Relaxed structures: C2/m SrBi2O4(100) on F-43m YNiSb(110)

1 cell of SrBi2O4(100) on 1 of YNiSb(110), with [010] along [1-10]; the film is strained by +4.6% and +2.9% in the plane and −2.5% along its normal. The learned potential PET-MAD placed the film on the substrate, for up to three pairs of terminations. DFT then relaxed up to 6 Å on each side of the interface, with the rest of the substrate held and the rest of the film rigid, and the same atoms of each slab alone.

The interface (8 Bi, 10 Ni, 16 O, 10 Sb, 4 Sr and 10 Y atoms), relaxed in r2SCAN+rVV10:
58
Lattice="4.4633 0 0 0 6.312 0 0 0 51.84" pbc="T T F"
Sb 2.232 0.065 6.604
Y 2.229 3.201 6.665
Ni 4.46 1.512 6.856
Sb 4.461 3.168 8.891
Ni 2.231 4.711 8.907
Y 0.001 6.306 8.914
Sb 2.232 0 11.14
Ni 0 1.578 11.14
Y 2.232 3.156 11.14
Y 0 0 13.372
Sb 0 3.156 13.372
Ni 2.232 4.734 13.372
Sb 2.232 0 15.603
Ni 0 1.578 15.603
Y 2.232 3.156 15.603
Y 0 0 17.835
Sb 0 3.156 17.835
Ni 2.232 4.734 17.835
Sb 2.232 0 20.067
Ni 0 1.578 20.067
Y 2.232 3.156 20.067
Sb 4.463 3.144 22.286
Ni 2.231 4.742 22.294
Y 4.463 6.298 22.307
Ni 4.462 1.545 24.503
Y 2.231 3.168 24.508
Sb 2.231 0.024 24.572
Sb 4.462 3.19 26.695
Ni 2.23 4.716 26.718
Y 4.462 0.033 26.836
O 4.46 6.27 29.146
Bi 2.228 5.51 29.286
O 2.228 1.262 29.938
Bi 4.457 2.05 29.894
O 2.228 4.583 31.131
O 4.459 1.654 31.904
Sr 4.458 5.622 32.496
Sr 2.227 2.51 32.798
O 2.227 0.093 33.513
O 4.455 3.649 33.994
Bi 2.227 0.14 35.517
O 4.462 0.783 35.585
O 2.227 2.29 35.632
Bi 4.459 2.907 35.891
Bi 4.458 6.002 38.737
O 2.229 0.308 38.996
O 4.458 1.812 39.044
Bi 2.227 2.455 39.108
O 4.46 5.258 40.63
O 2.228 2.45 41.122
Sr 2.228 0.042 41.808
Sr 4.46 3.291 42.157
O 4.459 0.856 42.866
O 2.224 4.388 43.297
Bi 4.455 0.924 44.873
O 2.232 1.551 44.868
O 4.462 3.07 44.922
Bi 2.225 3.667 45.183

The strained slab of C2/m SrBi2O4(100) alone (8 Bi, 16 O and 4 Sr atoms), relaxed in r2SCAN+rVV10:
28
Lattice="4.4633 0 0 0 6.312 0 0 0 28.8" pbc="T T F"
Bi 2.223 5.235 6.525
O 4.456 5.819 6.809
O 2.225 1.026 6.867
Bi 4.454 1.653 6.853
O 2.224 4.504 8.403
O 4.455 1.729 8.853
Sr 4.454 5.605 9.555
Sr 2.223 2.542 9.916
O 2.223 0.126 10.597
O 4.45 3.642 11.08
Bi 2.223 0.132 12.603
O 4.457 0.776 12.671
O 2.223 2.283 12.717
Bi 4.454 2.9 12.976
Bi 4.454 5.994 15.823
O 2.224 0.301 16.082
O 4.454 1.805 16.13
Bi 2.222 2.448 16.194
O 4.455 5.25 17.716
O 2.223 2.443 18.207
Sr 2.224 0.035 18.894
Sr 4.455 3.284 19.243
O 4.455 0.849 19.952
O 2.219 4.381 20.383
Bi 4.45 0.916 21.959
O 2.227 1.544 21.953
O 4.457 3.063 22.008
Bi 2.22 3.66 22.268
